Relaxed structures: Cmcm Zr3AlN(001) on I4/m Nb5Te4(100)

6 cells of Zr3AlN(001) on 3 of Nb5Te4(100), with [100] along [010]; the film is strained by +2.5% and −4.1% in the plane and +0.1% along its normal. The learned potential PET-MAD placed the film on the substrate, for up to three pairs of terminations. DFT then relaxed up to 6 Å on each side of the interface, with the rest of the substrate held and the rest of the film rigid, and the same atoms of each slab alone.

The interface (18 Al, 18 N, 45 Nb, 36 Te and 54 Zr atoms), relaxed in r2SCAN+rVV10:
171
Lattice="0 10.3364 0 -11.0539 0 0 0 0 43.2" pbc="T T F"
Te -11.053 9.508 6.862
Te -7.368 9.508 6.862
Te -3.683 9.508 6.862
Nb -9.215 0.827 8.421
Nb -5.53 0.827 8.421
Nb -1.845 0.827 8.421
Nb -9.212 8.684 8.968
Nb -5.528 8.684 8.968
Nb -1.843 8.684 8.968
Te -7.369 2.81 9.477
Te -3.685 2.81 9.477
Te 0 2.81 9.477
Nb -7.37 0.001 10.396
Nb -3.685 0.001 10.396
Nb -0.001 0.001 10.396
Te -7.371 7.383 10.759
Te -3.686 7.383 10.759
Te -0.002 7.383 10.759
Nb -9.211 1.941 11.492
Nb -5.526 1.941 11.492
Nb -1.842 1.941 11.492
Nb -9.211 9.048 12.196
Nb -5.526 9.048 12.196
Nb -1.842 9.048 12.196
Te -9.211 4.548 12.458
Te -5.527 4.548 12.458
Te -1.842 4.548 12.458
Te -7.369 0.628 13.209
Te -3.685 0.628 13.209
Te 0 0.628 13.209
Nb -7.369 6.403 13.483
Nb -3.685 6.403 13.483
Nb 0 6.403 13.483
Nb -7.369 3.223 14.193
Nb -3.685 3.223 14.193
Nb 0 3.223 14.193
Te -9.212 8.117 14.8
Te -5.527 8.117 14.8
Te -1.842 8.117 14.8
Nb -9.212 5.168 15.428
Nb -5.527 5.168 15.428
Nb -1.842 5.168 15.428
Te -9.212 2.219 16.056
Te -5.527 2.219 16.056
Te -1.842 2.219 16.056
Nb -7.369 7.113 16.663
Nb -3.685 7.113 16.663
Nb 0 7.113 16.663
Nb -7.369 3.933 17.373
Nb -3.685 3.933 17.373
Nb 0 3.933 17.373
Te -7.389 9.704 17.573
Te -3.651 9.694 17.642
Te -0.018 9.717 17.635
Te -9.227 5.8 18.394
Te -5.516 5.81 18.372
Te -1.838 5.826 18.434
Nb -5.525 1.221 18.589
Nb -9.203 1.275 18.644
Nb -1.839 1.237 18.74
Nb -9.207 8.413 19.345
Nb -5.54 8.403 19.306
Nb -1.848 8.443 19.503
Te -7.279 2.986 19.917
Te -3.765 2.936 19.995
Te -10.993 2.944 20.155
Nb -10.944 10.296 20.478
Nb -7.351 10.295 20.477
Nb -3.812 10.259 20.564
Te -7.388 7.239 21.187
Te -3.749 7.397 21.521
Te -11.023 7.549 21.589
Nb -2.054 1.574 21.742
Nb -5.646 1.683 21.886
Nb -8.711 1.941 21.901
Nb -5.754 9.262 22.399
Nb -8.818 9.243 22.527
Nb -2.115 9.346 22.767
Te -10.807 0.762 23.069
Al -8.43 4.47 23.321
Te -3.473 3.158 23.461
Te -7.188 2.339 24.541
Al -7.178 6.551 24.497
Zr -4.629 0.721 24.74
Al -1.685 0.867 24.834
Al -1.514 4.695 24.818
Al -1.647 7.496 24.78
Zr -4.575 7.769 24.814
Al -7.071 9.329 24.777
Zr -10.347 2.805 24.904
Zr -10.213 6.148 24.875
Zr -5.206 4.52 25.07
Zr -10.495 9.289 25.099
Zr -2.902 2.685 26.61
Zr -8.342 4.378 26.623
Zr -8.419 0.813 26.731
Zr -2.813 9.462 26.675
Zr -2.929 6.053 26.834
Zr -8.399 7.79 26.802
N -4.306 0.871 27.039
N -9.807 2.631 27.066
N -4.373 4.342 27.111
N -9.804 6.037 27.104
N -4.314 7.784 27.114
N -9.841 9.481 27.198
Zr -0.211 0.918 27.432
Zr -5.731 2.55 27.426
Zr -5.687 9.491 27.407
Zr -0.174 4.353 27.46
Zr -5.768 6.108 27.502
Zr -0.207 7.708 27.53
Al -7.063 0.855 29.319
Zr -3.802 0.885 29.315
Zr -9.319 2.594 29.319
Al -1.557 2.619 29.315
Al -7.068 4.296 29.335
Zr -3.839 4.301 29.335
Al -1.548 9.513 29.343
Zr -9.295 6.035 29.352
Al -1.56 6.006 29.377
Al -7.064 7.811 29.369
Zr -3.797 7.786 29.36
Zr -9.339 9.505 29.369
Zr -0.19 0.879 31.201
Zr -5.716 2.601 31.201
Zr -0.19 4.324 31.201
Zr -5.716 6.047 31.201
Zr -0.19 7.769 31.201
Zr -5.716 9.492 31.201
N -4.304 0.876 31.588
N -9.831 2.599 31.588
N -4.304 4.322 31.588
N -9.831 6.045 31.588
N -4.304 7.768 31.588
N -9.831 9.49 31.588
Zr -8.418 0.874 31.986
Zr -2.891 2.596 31.986
Zr -8.418 4.319 31.986
Zr -2.891 6.042 31.986
Zr -8.418 7.765 31.986
Zr -2.891 9.487 31.986
Zr -4.853 0.876 33.808
Zr -10.38 2.599 33.808
Zr -4.853 4.322 33.808
Zr -10.38 6.044 33.808
Zr -4.853 7.767 33.808
Zr -10.38 9.49 33.808
Al -1.583 0.875 33.866
Al -7.11 2.598 33.866
Al -1.583 4.32 33.866
Al -7.11 6.043 33.866
Al -1.583 7.766 33.866
Al -7.11 9.489 33.866
Zr -8.489 0.877 35.675
Zr -2.963 2.6 35.675
Zr -8.489 4.323 35.675
Zr -2.963 6.046 35.675
Zr -8.489 7.768 35.675
Zr -2.963 9.491 35.675
N -4.429 0.875 36.132
N -9.956 2.597 36.132
N -4.429 4.32 36.132
N -9.956 6.043 36.132
N -4.429 7.766 36.132
N -9.956 9.488 36.132
Zr -0.224 0.877 36.39
Zr -5.751 2.599 36.39
Zr -0.224 4.322 36.39
Zr -5.751 6.045 36.39
Zr -0.224 7.768 36.39
Zr -5.751 9.49 36.39

The strained slab of Cmcm Zr3AlN(001) alone (18 Al, 18 N and 54 Zr atoms), relaxed in r2SCAN+rVV10:
90
Lattice="0 10.3364 0 -11.0539 0 0 0 0 25.6" pbc="T T F"
Al -1.53 0.79 6.958
Al -7.057 2.512 6.958
Al -1.529 4.237 6.958
Al -7.056 5.959 6.958
Al -1.529 7.678 6.958
Al -7.056 9.402 6.958
Zr -4.75 0.789 7.197
Zr -10.277 2.513 7.197
Zr -4.751 4.235 7.197
Zr -10.276 5.957 7.197
Zr -4.749 7.68 7.197
Zr -10.277 9.403 7.197
Zr -8.353 0.789 8.929
Zr -2.826 2.512 8.929
Zr -8.353 4.235 8.929
Zr -2.826 5.957 8.93
Zr -8.353 7.68 8.93
Zr -2.826 9.403 8.929
N -4.281 0.789 9.342
N -9.808 2.512 9.342
N -4.281 4.235 9.342
N -9.808 5.957 9.342
N -4.281 7.68 9.342
N -9.808 9.403 9.342
Zr -0.158 0.789 9.714
Zr -5.685 2.512 9.714
Zr -0.158 4.235 9.714
Zr -5.685 5.957 9.714
Zr -0.158 7.68 9.714
Zr -5.685 9.403 9.714
Al -7.046 0.789 11.576
Zr -3.761 0.789 11.574
Zr -9.288 2.512 11.574
Al -1.519 2.512 11.576
Al -7.046 4.235 11.576
Zr -3.762 4.234 11.574
Zr -9.288 5.957 11.574
Al -1.519 5.957 11.576
Al -7.046 7.681 11.576
Zr -3.762 7.68 11.574
Zr -9.289 9.403 11.574
Al -1.519 9.403 11.576
Zr -0.16 0.79 13.431
Zr -5.686 2.513 13.431
Zr -0.16 4.236 13.431
Zr -5.686 5.959 13.431
Zr -0.16 7.681 13.431
Zr -5.686 9.404 13.431
N -4.273 0.788 13.819
N -9.8 2.511 13.819
N -4.273 4.234 13.819
N -9.8 5.957 13.819
N -4.273 7.679 13.819
N -9.8 9.402 13.819
Zr -8.388 0.785 14.216
Zr -2.861 2.508 14.216
Zr -8.388 4.231 14.216
Zr -2.861 5.954 14.216
Zr -8.388 7.676 14.216
Zr -2.861 9.399 14.216
Zr -4.823 0.788 16.038
Zr -10.35 2.511 16.038
Zr -4.823 4.234 16.038
Zr -10.35 5.956 16.038
Zr -4.823 7.679 16.038
Zr -10.35 9.402 16.038
Al -1.553 0.787 16.096
Al -7.08 2.51 16.096
Al -1.553 4.232 16.096
Al -7.08 5.955 16.096
Al -1.553 7.678 16.096
Al -7.08 9.4 16.096
Zr -8.459 0.789 17.905
Zr -2.932 2.512 17.905
Zr -8.459 4.235 17.905
Zr -2.932 5.958 17.905
Zr -8.459 7.68 17.905
Zr -2.932 9.403 17.905
N -4.399 0.787 18.362
N -9.926 2.509 18.362
N -4.399 4.232 18.362
N -9.926 5.955 18.362
N -4.399 7.678 18.362
N -9.926 9.4 18.362
Zr -0.194 0.788 18.621
Zr -5.721 2.511 18.621
Zr -0.194 4.234 18.621
Zr -5.721 5.957 18.621
Zr -0.194 7.679 18.621
Zr -5.721 9.402 18.621

The interface (18 Al, 18 N, 45 Nb, 36 Te and 54 Zr atoms), relaxed in r2SCAN+rVV10:
171
Lattice="0 10.3364 0 -11.0539 0 0 0 0 43.2" pbc="T T F"
Te -11.053 9.508 6.522
Te -7.368 9.508 6.522
Te -3.683 9.508 6.522
Nb -9.215 0.827 8.081
Nb -5.53 0.827 8.081
Nb -1.845 0.827 8.081
Nb -9.212 8.684 8.628
Nb -5.528 8.684 8.628
Nb -1.843 8.684 8.628
Te -7.369 2.81 9.138
Te -3.685 2.81 9.138
Te 0 2.81 9.138
Nb -7.37 0.001 10.056
Nb -3.685 0.001 10.056
Nb -0.001 0.001 10.056
Te -7.371 7.383 10.419
Te -3.686 7.383 10.419
Te -0.002 7.383 10.419
Nb -9.211 1.941 11.152
Nb -5.526 1.941 11.152
Nb -1.842 1.941 11.152
Nb -9.211 9.048 11.856
Nb -5.526 9.048 11.856
Nb -1.842 9.048 11.856
Te -9.211 4.548 12.118
Te -5.527 4.548 12.118
Te -1.842 4.548 12.118
Te -7.369 0.628 12.869
Te -3.685 0.628 12.869
Te 0 0.628 12.869
Nb -7.369 6.403 13.143
Nb -3.685 6.403 13.143
Nb 0 6.403 13.143
Nb -7.369 3.223 13.853
Nb -3.685 3.223 13.853
Nb 0 3.223 13.853
Te -9.212 8.117 14.461
Te -5.527 8.117 14.461
Te -1.842 8.117 14.461
Nb -9.212 5.168 15.088
Nb -5.527 5.168 15.088
Nb -1.842 5.168 15.088
Te -9.212 2.219 15.716
Te -5.527 2.219 15.716
Te -1.842 2.219 15.716
Nb -7.369 7.113 16.323
Nb -3.685 7.113 16.323
Nb 0 7.113 16.323
Nb -7.369 3.933 17.033
Nb -3.685 3.933 17.033
Nb 0 3.933 17.033
Te -7.341 9.741 17.333
Te -0.047 9.722 17.343
Te -3.675 9.65 17.403
Te -9.213 5.815 18.047
Te -5.534 5.825 18.044
Te -1.838 5.811 18.052
Nb -9.25 1.29 18.369
Nb -1.932 1.299 18.429
Nb -5.383 1.294 18.451
Nb -9.232 8.419 19.031
Nb -1.788 8.335 19.125
Nb -5.577 8.352 19.108
Te -7.32 3.057 19.647
Te -0.026 3.091 19.701
Te -3.754 3.421 19.799
Nb -7.352 10.225 20.205
Nb -0.033 10.191 20.246
Nb -3.705 10.036 20.263
Nb -2.077 1.694 21.033
Te -10.984 7.248 21.149
Te -7.425 7.33 21.099
Nb -9.152 1.683 21.171
Nb -5.397 1.701 21.208
Te -3.77 7.41 21.675
Nb -9.191 9.37 22.224
Nb -5.953 9.303 22.421
Nb -1.467 9.06 22.548
Te -3.588 0.411 22.977
Te -0.169 1.186 22.966
Te -7.363 1.362 23.232
Zr -10.598 6.426 24.847
Zr -5.002 8.135 24.942
Zr -5.047 4.643 24.974
Zr -5.125 1.239 25.096
Zr -10.565 2.991 25.079
Zr -10.593 9.729 25.052
N -9.24 4.708 25.324
N -9.216 7.994 25.314
N -3.72 2.983 25.407
N -3.681 6.304 25.352
N -9.293 1.226 25.531
Zr -7.781 9.736 25.466
Zr -2.305 1.176 25.612
Zr -2.216 8.05 25.612
N -3.711 9.721 25.608
Zr -7.795 2.944 25.764
Zr -2.254 4.612 25.818
Zr -7.79 6.332 25.778
Al -6.487 1.134 27.596
Al -0.905 2.872 27.594
Al -6.411 4.644 27.588
Zr -9.714 4.656 27.648
Zr -4.169 6.343 27.627
Al -0.887 6.387 27.562
Zr -9.665 8.053 27.637
Al -6.443 8.106 27.559
Al -0.913 9.783 27.598
Zr -9.679 1.167 27.651
Zr -4.192 2.886 27.66
Zr -4.172 9.823 27.683
Zr -2.227 1.173 29.484
Zr -7.754 2.901 29.457
Zr -2.219 4.623 29.454
Zr -7.744 6.355 29.465
Zr -2.231 8.076 29.483
Zr -7.759 9.787 29.499
N -9.174 1.177 29.887
N -3.647 2.9 29.887
N -9.174 4.623 29.887
N -3.647 6.346 29.887
N -9.174 8.068 29.887
N -3.647 9.791 29.887
Zr -5.061 1.18 30.278
Zr -10.588 2.902 30.278
Zr -5.061 4.625 30.278
Zr -10.588 6.348 30.278
Zr -5.061 8.071 30.278
Zr -10.588 9.793 30.278
Zr -8.64 1.181 32.131
Al -0.876 1.179 32.112
Al -6.403 2.901 32.112
Zr -3.113 2.904 32.131
Zr -8.64 4.626 32.131
Al -0.876 4.624 32.112
Al -6.403 6.347 32.112
Zr -3.113 6.349 32.131
Zr -8.64 8.072 32.131
Al -0.876 8.07 32.112
Al -6.403 9.793 32.112
Zr -3.113 9.795 32.131
Zr -5.07 1.179 33.97
Zr -10.597 2.902 33.97
Zr -5.07 4.624 33.97
Zr -10.597 6.347 33.97
Zr -5.07 8.07 33.97
Zr -10.597 9.793 33.97
N -9.186 1.18 34.339
N -3.659 2.903 34.339
N -9.186 4.625 34.339
N -3.659 6.348 34.339
N -9.186 8.071 34.339
N -3.659 9.793 34.339
Zr -2.218 1.18 34.765
Zr -7.745 2.903 34.765
Zr -2.218 4.626 34.765
Zr -7.745 6.348 34.765
Zr -2.218 8.071 34.765
Zr -7.745 9.794 34.765
Zr -9.679 1.181 36.467
Zr -4.152 2.903 36.467
Zr -9.679 4.626 36.467
Zr -4.152 6.349 36.467
Zr -9.679 8.072 36.467
Zr -4.152 9.794 36.467
Al -6.466 1.181 36.73
Al -0.939 2.903 36.73
Al -6.466 4.626 36.73
Al -0.939 6.349 36.73
Al -6.466 8.072 36.73
Al -0.939 9.794 36.73

The strained slab of Cmcm Zr3AlN(001) alone (18 Al, 18 N and 54 Zr atoms), relaxed in r2SCAN+rVV10:
90
Lattice="0 10.3364 0 -11.0539 0 0 0 0 25.6" pbc="T T F"
Zr -5.07 1.085 6.946
Zr -10.597 2.807 6.946
Zr -5.07 4.53 6.946
Zr -10.597 6.253 6.946
Zr -5.07 7.976 6.946
Zr -10.597 9.698 6.946
N -9.238 1.084 7.218
N -3.712 2.807 7.218
N -9.239 4.529 7.218
N -3.712 6.252 7.218
N -9.238 7.974 7.218
N -3.711 9.697 7.218
Zr -2.254 1.083 7.678
Zr -7.781 2.806 7.678
Zr -2.254 4.528 7.678
Zr -7.781 6.251 7.678
Zr -2.254 7.974 7.678
Zr -7.781 9.697 7.678
Zr -9.671 1.083 9.544
Al -6.414 1.083 9.508
Zr -4.144 2.806 9.544
Al -0.887 2.806 9.508
Zr -9.671 4.529 9.544
Al -6.414 4.529 9.508
Zr -4.144 6.252 9.544
Al -0.887 6.252 9.508
Zr -9.671 7.974 9.544
Al -6.414 7.974 9.508
Zr -4.144 9.697 9.544
Al -0.887 9.697 9.508
Zr -2.194 1.083 11.384
Zr -7.721 2.806 11.384
Zr -2.194 4.529 11.384
Zr -7.721 6.251 11.384
Zr -2.194 7.974 11.384
Zr -7.721 9.697 11.384
N -9.148 1.083 11.781
N -3.621 2.805 11.781
N -9.148 4.528 11.781
N -3.621 6.251 11.781
N -9.148 7.973 11.781
N -3.621 9.696 11.781
Zr -5.035 1.085 12.172
Zr -10.562 2.807 12.172
Zr -5.035 4.53 12.172
Zr -10.562 6.253 12.172
Zr -5.035 7.976 12.172
Zr -10.562 9.698 12.172
Zr -8.614 1.086 14.025
Al -0.85 1.084 14.007
Al -6.377 2.807 14.007
Zr -3.087 2.809 14.025
Zr -8.614 4.532 14.025
Al -0.85 4.529 14.007
Al -6.377 6.252 14.007
Zr -3.087 6.254 14.025
Zr -8.614 7.977 14.025
Al -0.85 7.975 14.007
Al -6.377 9.698 14.007
Zr -3.087 9.7 14.025
Zr -5.044 1.084 15.864
Zr -10.571 2.807 15.864
Zr -5.044 4.53 15.864
Zr -10.571 6.252 15.864
Zr -5.044 7.975 15.864
Zr -10.571 9.698 15.864
N -9.16 1.085 16.233
N -3.633 2.808 16.233
N -9.16 4.53 16.233
N -3.633 6.253 16.233
N -9.16 7.976 16.233
N -3.633 9.699 16.233
Zr -2.192 1.085 16.659
Zr -7.719 2.808 16.659
Zr -2.192 4.531 16.659
Zr -7.719 6.254 16.659
Zr -2.192 7.976 16.659
Zr -7.719 9.699 16.659
Zr -9.653 1.086 18.362
Zr -4.126 2.809 18.362
Zr -9.653 4.531 18.362
Zr -4.126 6.254 18.362
Zr -9.653 7.977 18.362
Zr -4.126 9.7 18.362
Al -6.44 1.086 18.624
Al -0.913 2.809 18.624
Al -6.44 4.531 18.624
Al -0.913 6.254 18.624
Al -6.44 7.977 18.624
Al -0.913 9.7 18.624
